Relaxed structures: Im-3m Na(110) on P-3m1 Sc2C(01-11)

11 cells of Na(110) on 6 of Sc2C(01-11), with [1-1-2] along [2-1-10]; the film is strained by −2.7% and −4.6% in the plane and +2.8% along its normal. The learned potential PET-MAD placed the film on the substrate, for up to three pairs of terminations. DFT then relaxed up to 6 Å on each side of the interface, with the rest of the substrate held and the rest of the film rigid, and the same atoms of each slab alone.

The interface (C30Na44Sc60), relaxed in r2SCAN+rVV10:
134
Lattice="-9.9667 0 0 3.3222 -12.6719 0 0 0 35.84" pbc="T T F"
Sc -6.648 -12.177 6.906
Sc -3.325 -12.177 6.906
Sc -0.003 -12.177 6.906
Sc -8.309 -5.841 6.906
Sc -4.987 -5.841 6.906
Sc -1.664 -5.841 6.906
C -6.65 -7.237 7.181
C -3.328 -7.237 7.181
C -0.006 -7.237 7.181
C -8.311 -0.901 7.181
C -4.989 -0.901 7.181
C -1.667 -0.901 7.181
Sc -4.986 -8.786 7.366
Sc -1.664 -8.786 7.366
Sc 1.658 -8.786 7.366
Sc -6.647 -2.45 7.366
Sc -3.325 -2.45 7.366
Sc -0.003 -2.45 7.366
Sc -6.642 -7.156 9.409
Sc -3.32 -7.156 9.409
Sc 0.002 -7.156 9.409
Sc -8.303 -0.82 9.409
Sc -4.981 -0.82 9.409
Sc -1.659 -0.82 9.409
C -4.985 -8.716 9.611
C -1.663 -8.716 9.611
C 1.66 -8.716 9.611
C -6.646 -2.38 9.611
C -3.324 -2.38 9.611
C -0.002 -2.38 9.611
Sc -6.646 -10.246 9.873
Sc -3.323 -10.246 9.873
Sc -0.001 -10.246 9.873
Sc -8.307 -3.911 9.873
Sc -4.984 -3.911 9.873
Sc -1.662 -3.911 9.873
Sc -4.983 -8.523 11.859
Sc -1.661 -8.523 11.859
Sc 1.661 -8.523 11.859
Sc -6.645 -2.188 11.859
Sc -3.322 -2.188 11.859
Sc 0 -2.188 11.859
C -6.645 -10.059 12.153
C -3.322 -10.059 12.153
C 0 -10.059 12.153
C -8.306 -3.723 12.153
C -4.983 -3.723 12.153
C -1.661 -3.723 12.153
Sc -4.983 -11.594 12.447
Sc -1.661 -11.594 12.447
Sc 1.661 -11.594 12.447
Sc -6.645 -5.258 12.447
Sc -3.322 -5.258 12.447
Sc 0 -5.258 12.447
Sc -6.614 -9.868 14.426
Sc -3.285 -9.869 14.426
Sc 0.038 -9.873 14.421
Sc -8.341 -3.528 14.431
Sc -5.012 -3.531 14.427
Sc -1.692 -3.538 14.431
C -4.933 -11.411 14.7
C -1.609 -11.421 14.698
C 1.713 -11.42 14.703
C -6.69 -5.068 14.704
C -3.37 -5.083 14.705
C -0.049 -5.079 14.712
Sc -5.04 -6.605 14.937
Sc -1.718 -6.614 14.928
Sc 1.612 -6.598 14.925
Sc -6.589 -0.267 14.946
Sc -3.261 -0.276 14.931
Sc 0.059 -0.269 14.935
Sc -1.564 -11.252 16.942
Sc -4.924 -11.24 16.948
Sc 1.727 -11.271 16.969
Sc -0.082 -4.952 16.984
Sc -6.719 -4.914 16.959
Sc -3.375 -4.949 16.963
C -5.074 -6.487 17.2
C -1.755 -6.544 17.198
C 1.58 -6.491 17.187
C -9.871 -0.152 17.197
C -3.222 -0.177 17.198
C -6.544 -0.115 17.212
Sc -0.073 -7.991 17.282
Sc -6.739 -7.961 17.365
Sc -3.433 -7.99 17.369
Sc -8.197 -1.588 17.413
Sc -4.892 -1.616 17.366
Sc -1.551 -1.642 17.358
Na -3.046 -11.622 19.833
Na 1.55 -6.281 19.843
Na -5.16 -5.873 19.783
Na -6.473 -12.478 19.852
Na -3.2 -0.208 19.901
Na -1.803 -6.866 19.961
Na 0.786 -9.684 20.156
Na -2.773 -3.519 20.174
Na 0.438 -3.232 20.242
Na -5.499 -9.237 20.302
Na -6.239 -2.657 20.318
Na -1.039 -8.902 22.987
Na -7.58 -7.784 23.017
Na -4.211 -6.655 23.044
Na -7.765 -0.903 22.977
Na -1.097 -12.402 23.095
Na 2.296 -11.194 23.076
Na -0.911 -5.379 23.069
Na -7.572 -4.399 23.117
Na -1.121 -1.894 23.053
Na -4.261 -10.175 23.232
Na -4.329 -3.202 23.217
Na -5.973 -12.383 26.038
Na -2.651 -11.231 26.038
Na 0.671 -10.079 26.038
Na -5.973 -8.927 26.038
Na -2.651 -7.775 26.038
Na 0.671 -6.623 26.038
Na -5.973 -5.471 26.038
Na -2.651 -4.319 26.038
Na 0.671 -3.167 26.038
Na -5.973 -2.015 26.038
Na -2.651 -0.863 26.038
Na -0.992 -12.382 29
Na 2.33 -11.23 29
Na -4.314 -10.078 29
Na -0.992 -8.926 29
Na -7.636 -7.774 29
Na -4.314 -6.622 29
Na -0.992 -5.47 29
Na -7.636 -4.318 29
Na -4.314 -3.166 29
Na -0.992 -2.014 29
Na -7.636 -0.862 29

The strained slab of Im-3m Na(110) alone (Na44), relaxed in r2SCAN+rVV10:
44
Lattice="-9.9667 0 0 3.3222 -12.6719 0 0 0 22.4" pbc="T T F"
Na -5.955 -12.379 6.743
Na -2.633 -11.227 6.743
Na 0.689 -10.075 6.743
Na -5.955 -8.923 6.743
Na -2.633 -7.771 6.743
Na 0.689 -6.619 6.743
Na -5.955 -5.467 6.743
Na -2.633 -4.315 6.743
Na 0.689 -3.163 6.743
Na -5.955 -2.011 6.743
Na -2.633 -0.859 6.743
Na -0.97 -12.378 9.706
Na 2.353 -11.226 9.706
Na -4.292 -10.074 9.706
Na -0.97 -8.922 9.706
Na -7.614 -7.77 9.706
Na -4.292 -6.618 9.706
Na -0.97 -5.466 9.706
Na -7.614 -4.314 9.706
Na -4.292 -3.162 9.706
Na -0.97 -2.01 9.706
Na -7.614 -0.858 9.706
Na -5.951 -12.383 12.695
Na -2.629 -11.231 12.695
Na 0.693 -10.079 12.695
Na -5.951 -8.927 12.695
Na -2.629 -7.775 12.695
Na 0.693 -6.623 12.695
Na -5.951 -5.471 12.695
Na -2.629 -4.319 12.695
Na 0.693 -3.167 12.695
Na -5.951 -2.015 12.695
Na -2.629 -0.863 12.695
Na -0.97 -12.382 15.657
Na 2.352 -11.23 15.657
Na -4.292 -10.078 15.657
Na -0.97 -8.926 15.657
Na -7.614 -7.774 15.657
Na -4.292 -6.622 15.657
Na -0.97 -5.47 15.657
Na -7.614 -4.318 15.657
Na -4.292 -3.166 15.657
Na -0.97 -2.014 15.657
Na -7.614 -0.862 15.657
